Relaxed structures: amorphous Fe46Ni41Hf13

A learned potential made each cell by melting and quenching, and DFT then relaxed it at 0 K.

A cell of the glass, with its volume free (46 Fe, 13 Hf and 41 Ni atoms), relaxed in r2SCAN:
100
Lattice="10.7963 0 0 0 10.7963 0 0 0 10.7963" pbc="T T T"
Fe 0.45 2.876 0.22
Ni 4.332 3.799 0.223
Fe 10.063 4.957 0.205
Hf 3.15 9.11 0.226
Ni 1.47 0.694 0.254
Fe 3.85 1.308 0.436
Ni 3.987 6.57 0.386
Hf 8.328 7.064 0.373
Ni 0.234 7.556 0.395
Ni 9.825 10.586 0.441
Hf 1.838 5.278 0.511
Ni 5.787 8.336 0.487
Hf 8.74 2.473 0.669
Fe 7.61 9.841 0.787
Ni 6.607 1.128 1.338
Ni 6.528 3.904 1.35
Fe 2.456 3.034 1.518
Fe 0.787 9.516 1.642
Fe 6.445 6.369 1.95
Ni 10.686 1.322 1.952
Ni 8.563 4.797 2.029
Fe 4.903 10.284 2.074
Fe 4.379 5.302 2.331
Fe 10.541 6.194 2.326
Fe 2.064 7.21 2.309
Fe 9.42 8.68 2.291
Ni 4.418 7.835 2.437
Ni 0.151 3.754 2.565
Fe 8.657 0.199 2.73
Hf 2.235 0.924 2.717
Hf 4.925 2.526 2.724
Ni 6.935 8.65 2.681
Fe 7.668 2.452 3.36
Fe 2.41 4.468 3.39
Ni 8.387 6.806 3.535
Fe 2.606 9.267 3.496
Ni 6.522 0.269 3.741
Ni 6.77 4.655 3.714
Ni 0.067 10.287 3.771
Fe 0.254 7.885 3.943
Fe 10.002 1.771 4.097
Fe 5.916 6.821 4.218
Fe 5.191 9.053 4.302
Fe 4.142 0.36 4.405
Hf 9.248 4.442 4.573
Ni 4.593 4.498 4.603
Ni 0.823 5.668 4.581
Hf 3.225 6.946 4.777
Fe 3.249 2.564 4.915
Fe 0.97 3.147 4.931
Hf 8.128 9.058 5.071
Fe 1.684 0.718 5.253
Fe 5.748 1.961 5.296
Ni 8.015 1.296 5.65
Ni 1.145 9.089 5.656
Ni 9.852 6.867 5.817
Fe 7.513 6.226 5.857
Fe 10.148 0.086 5.962
Fe 3.425 9.484 5.989
Ni 7.083 3.709 6.052
Ni 6.022 10.398 6.123
Fe 2.584 4.755 6.214
Ni 5.32 5.593 6.512
Fe 5.667 8.015 6.481
Fe 10.128 2.423 6.578
Fe 0.133 4.719 6.742
Ni 3.754 0.994 6.786
Fe 4.518 3.323 6.779
Ni 1.277 6.878 6.84
Ni 3.58 7.129 7.276
Ni 1.352 0.096 7.372
Fe 1.915 2.642 7.351
Fe 10.435 9.009 7.435
Fe 8.667 4.934 7.48
Ni 8.367 7.8 7.476
Ni 8.405 10.559 7.498
Fe 6.209 1.124 7.882
Fe 2.243 8.877 8.055
Fe 4.444 9.87 8.102
Fe 8.212 2.445 8.222
Fe 6.273 3.893 8.293
Fe 6.714 6.346 8.388
Ni 1.436 4.866 8.639
Hf 3.903 5.084 8.793
Hf 10.388 6.675 8.822
Fe 4.324 2.154 8.904
Ni 10.217 3.58 8.917
Hf 6.838 9.127 8.891
Hf 10.426 0.899 8.99
Ni 2.805 0.37 9.18
Ni 4.773 7.66 9.224
Ni 2.194 7.076 9.462
Ni 9.237 9.012 9.599
Ni 7.833 0.624 9.804
Ni 2.309 2.894 9.764
Ni 8.07 4.582 9.834
Ni 0.831 9.479 9.79
Fe 6.278 2.513 10.193
Fe 5.397 10.765 10.265
Fe 6.017 5.565 10.499

A cell of the glass, with its volume free (46 Fe, 13 Hf and 41 Ni atoms), relaxed in r2SCAN:
100
Lattice="10.8013 0 0 0 10.8013 0 0 0 10.8013" pbc="T T T"
Fe 10.501 5.61 0.151
Ni 4.412 7.649 0.234
Ni 0.443 0.027 0.427
Fe 8.371 4.685 0.503
Ni 6.089 5.784 0.532
Ni 5.563 1.126 0.593
Fe 10.26 2.823 0.635
Fe 3.215 0.402 0.684
Ni 8.783 9.241 0.934
Fe 6.71 8.095 1.139
Ni 3.663 2.672 1.19
Ni 1.418 4.188 1.25
Hf 3.714 5.378 1.511
Fe 4.74 9.557 1.678
Fe 9.262 7.044 1.84
Fe 8.311 2.493 1.959
Hf 6.01 3.356 2.057
Fe 7.047 10.685 2.057
Ni 9.638 0.492 2.187
Ni 2.948 7.886 2.16
Fe 0.009 9.191 2.245
Hf 1.51 1.743 2.452
Fe 7.447 5.714 2.497
Hf 0.832 6.477 2.545
Ni 9.79 4.588 2.577
Ni 2.374 10.144 2.607
Fe 5.285 7.341 2.776
Hf 4.484 0.935 3.328
Fe 7.796 8.273 3.263
Ni 3.705 3.55 3.437
Fe 9.999 2.377 3.509
Fe 1.57 4.266 3.897
Fe 5.559 5.245 3.915
Fe 3.25 6.422 4.021
Fe 7.225 1.423 4.121
Ni 8.674 10.321 4.131
Ni 7.922 3.766 4.227
Fe 1.718 8.505 4.172
Ni 4.04 8.887 4.185
Fe 6.186 9.739 4.234
Ni 10.141 8.284 4.375
Fe 0.292 10.705 4.367
Ni 5.562 3.021 4.841
Hf 8.715 6.197 4.876
Fe 0.968 2.074 5.111
Ni 10.319 4.153 5.065
Ni 5.853 7.234 5.182
Ni 0.927 6.447 5.276
Fe 2.694 10.544 5.372
Fe 3.241 2.241 5.513
Fe 9.28 1.711 5.633
Fe 3.844 4.9 5.598
Ni 7.83 8.64 5.715
Ni 5.273 0.845 5.918
Ni 6.473 4.852 6.104
Fe 3.052 7.471 6.223
Fe 7.399 0.077 6.266
Ni 0.9 8.854 6.275
Fe 9.713 10.043 6.31
Fe 1.756 4.023 6.362
Ni 7.048 2.491 6.655
Fe 8.659 4.162 6.84
Ni 9.816 7.587 6.823
Fe 0.957 0.565 6.968
Hf 5.286 9.107 7.003
Fe 10.75 5.358 7.14
Ni 10.637 2.85 7.215
Fe 5.013 6.304 7.315
Ni 7.459 6.826 7.251
Fe 3.624 0.647 7.526
Hf 4.56 3.413 7.565
Ni 2.527 9.376 7.796
Ni 8.955 1.023 7.907
Ni 2.596 5.502 7.975
Ni 2.121 2.486 8.119
Fe 0.951 7.349 8.402
Hf 8.206 9.03 8.49
Hf 6.285 1.046 8.697
Fe 0.073 9.79 8.7
Fe 9.404 6.127 8.8
Fe 3.558 7.628 8.776
Hf 6.951 4.867 8.887
Fe 0.044 1.53 9.192
Fe 9.212 3.421 9.216
Fe 0.678 4.227 9.237
Ni 2.062 0.279 9.331
Ni 6.025 7.579 9.278
Ni 3.925 1.732 9.627
Fe 4.476 5.652 9.574
Ni 4.318 9.933 9.567
Fe 2.897 3.941 9.988
Ni 5.223 3.538 10.308
Ni 2.04 6.227 10.444
Fe 10.332 8.045 10.376
Ni 6.563 9.84 10.39
Fe 8.119 6.999 10.481
Hf 8.717 0.627 10.556
Ni 7.352 2.692 10.58
Ni 1.659 2.146 10.699
Hf 2.061 8.86 10.733

A cell of the glass, with its volume free (46 Fe, 13 Hf and 41 Ni atoms), relaxed in r2SCAN:
100
Lattice="10.7994 0 0 0 10.7994 0 0 0 10.7994" pbc="T T T"
Fe 2.461 4.597 0.047
Ni 8.836 9.435 0.036
Fe 0.871 2.254 0.132
Hf 5.365 5.309 0.214
Ni 1.16 6.885 0.184
Ni 1.95 0.04 0.605
Fe 3.074 2.155 0.662
Ni 0.378 8.992 0.757
Hf 6.544 10.524 0.842
Fe 5.456 2.279 0.958
Fe 0.145 4.865 0.978
Ni 2.905 8.597 0.969
Hf 9.159 7.071 1.089
Fe 10.225 0.512 1.23
Ni 7.78 2.085 1.379
Ni 8.448 4.555 1.491
Fe 5.186 8.003 1.824
Ni 3.961 4.165 1.921
Fe 3.978 10.686 1.924
Ni 10.278 2.733 2.13
Ni 6.91 6.266 2.287
Hf 2.582 6.426 2.264
Fe 1.69 3.68 2.4
Ni 7.421 8.591 2.382
Ni 6.299 3.916 2.504
Fe 9.66 9.315 2.547
Ni 0.258 7.281 2.741
Fe 8.084 0.26 2.794
Fe 1.558 1.368 2.809
Fe 3.901 2.132 2.995
Hf 1.528 9.559 2.985
Ni 6.122 1.493 3.22
Ni 10.292 4.983 3.286
Fe 4.906 5.738 3.387
Ni 3.868 8.594 3.569
Hf 8.411 3.008 3.774
Fe 10.064 0.662 3.883
Fe 5.88 10.059 3.855
Fe 8.906 6.894 3.969
Ni 2.995 4.552 4.188
Fe 3.476 0.018 4.366
Ni 7.156 5.149 4.518
Fe 8.217 9.369 4.512
Fe 0.568 3.135 4.598
Ni 10.613 8.751 4.733
Hf 6.23 7.547 4.848
Ni 3.313 6.874 4.969
Fe 2.887 2.229 5.082
Hf 5.324 3.401 5.069
Fe 1.127 0.433 5.178
Hf 0.782 6.273 5.23
Fe 7.603 0.851 5.271
Fe 9.316 4.659 5.677
Ni 5.238 0.837 5.805
Fe 2.116 8.954 5.766
Ni 4.532 9.136 5.943
Fe 9.842 2.035 6.102
Ni 9.578 10.348 6.134
Ni 4.964 5.668 6.216
Fe 8.791 7.824 6.299
Fe 7.526 3.087 6.362
Fe 2.664 4.531 6.481
Fe 6.908 9.738 6.685
Ni 3.048 0.254 6.797
Fe 1.493 2.104 6.909
Fe 7.455 5.78 6.855
Ni 0.314 4.098 7.094
Ni 0.309 8.198 7.103
Ni 4.004 2.633 7.278
Ni 3.186 7.269 7.3
Fe 0.684 10.606 7.453
Ni 8.39 1.029 7.619
Fe 9.694 6.057 7.616
Fe 6.014 4.202 8.019
Ni 4.688 9.985 8.127
Fe 8.723 3.632 8.237
Hf 5.628 7.393 8.162
Hf 6.072 1.464 8.404
Fe 9.184 9.793 8.383
Fe 3.903 5.104 8.507
Fe 10.566 1.859 8.621
Hf 1.394 6.096 8.575
Fe 2.234 3.319 8.844
Ni 8.24 7.662 8.837
Fe 2.433 1.003 9.055
Hf 2.256 9.079 9.17
Fe 6.904 9.789 9.157
Ni 10.53 8.118 9.425
Ni 0.181 4.03 9.488
Fe 7.538 5.485 9.461
Ni 4.486 3.034 9.712
Ni 0.123 10.635 9.813
Ni 9.743 5.855 9.917
Ni 8.467 0.954 10.006
Ni 3.506 6.898 10.076
Ni 6.994 3.301 10.184
Ni 4.4 0.467 10.286
Fe 4.785 8.942 10.335
Fe 9.302 3.057 10.697
Fe 6.793 7.732 10.77

A cell of the glass, with its volume free (46 Fe, 13 Hf and 41 Ni atoms), relaxed in r2SCAN:
100
Lattice="10.803 0 0 0 10.803 0 0 0 10.803" pbc="T T T"
Fe 3.686 1.989 0.009
Ni 8.279 4.168 0.034
Ni 3.146 10.402 0.326
Fe 9.459 -0.001 0.419
Fe 1.874 3.788 0.449
Hf 7.144 6.48 0.57
Ni 4.43 6.321 0.918
Ni 9.483 8.085 0.944
Hf 5.799 0.225 0.999
Fe 6.036 3.748 1.089
Fe 2 6.038 1.263
Fe 7.832 1.829 1.351
Fe 10.077 5.669 1.386
Hf 10.255 2.76 1.556
Ni 0.952 8.036 1.646
Ni 3.794 4.058 1.924
Hf 1.035 10.595 1.883
Ni 2.262 2.048 2.053
Ni 6.261 8.207 2.091
Fe 8.058 9.797 2.097
Fe 7.985 4.522 2.403
Hf 3.739 8.427 2.407
Ni 4.652 1.86 2.504
Ni 1.303 4.247 2.682
Ni 9.623 0.551 3.062
Ni 10.174 9.017 3.122
Hf 5.454 5.705 3.345
Hf 8.506 7.011 3.417
Ni 5.585 10.164 3.375
Fe 3.125 0.276 3.461
Fe 7.179 0.942 3.55
Ni 6.363 3.182 3.479
Ni 2.877 5.849 3.473
Fe 0.52 6.645 3.626
Fe 9.98 4.607 3.691
Ni 8.793 2.644 3.838
Fe 1.737 8.643 4.049
Ni 3.157 3.345 4.152
Hf 0.786 2.098 4.252
Ni 7.993 9.331 4.364
Ni 5.98 7.984 4.502
Ni 0.627 10.416 4.82
Ni 1.136 4.613 5.042
Fe 7.652 4.86 5.027
Fe 4.096 9.618 5.001
Fe 3.708 7.328 5.1
Hf 4.894 1.621 5.217
Ni 9.975 8.355 5.362
Ni 5.224 4.119 5.461
Hf 9.097 0.411 5.656
Fe 7.418 2.635 5.699
Ni 9.906 5.885 5.672
Ni 6.405 10.322 5.695
Ni 2.566 0.687 5.835
Ni 3.197 5.202 5.798
Fe 9.953 3.364 6.026
Ni 1.245 7.145 5.954
Ni 7.845 7.197 6.067
Fe 2.29 2.941 6.626
Fe 2.418 9.155 6.581
Ni 0.421 1.192 6.712
Fe 5.312 8.216 6.832
Ni 5.977 5.875 6.975
Ni 0.055 9.6 7.201
Fe 4.403 10.574 7.199
Fe 8.153 9.305 7.277
Ni 6.25 3.345 7.539
Fe 3.265 6.898 7.483
Fe 6.51 0.882 7.554
Hf 0.961 5.215 7.611
Fe 9.885 7.347 7.579
Ni 8.573 1.982 7.695
Hf 8.563 4.653 7.813
Fe 4.084 4.607 7.861
Fe 4.252 2.154 8.077
Fe 0.07 2.729 8.34
Ni 1.326 7.972 8.429
Fe 7.313 7.321 8.497
Hf 2.106 0.407 8.64
Ni 6.139 9.366 8.683
Fe 10.1 0.325 8.78
Fe 3.674 8.982 8.786
Fe 2.302 3.254 9.051
Fe 4.931 6.8 9.257
Fe 6.389 4.875 9.356
Fe 9.391 8.841 9.388
Fe 7.719 0.251 9.535
Ni 4.85 0.355 9.489
Fe 2.539 5.835 9.686
Ni 9.105 6.273 9.738
Fe 6.533 2.386 9.782
Fe 9.173 2.258 9.987
Fe 10.737 4.419 10.073
Fe 4.273 4.279 10.281
Fe 0.396 6.981 10.284
Ni 0.714 9.625 10.297
Ni 0.892 1.555 10.563
Fe 2.668 8.064 10.665
Fe 5.091 8.656 10.755
Ni 7.436 8.993 10.765
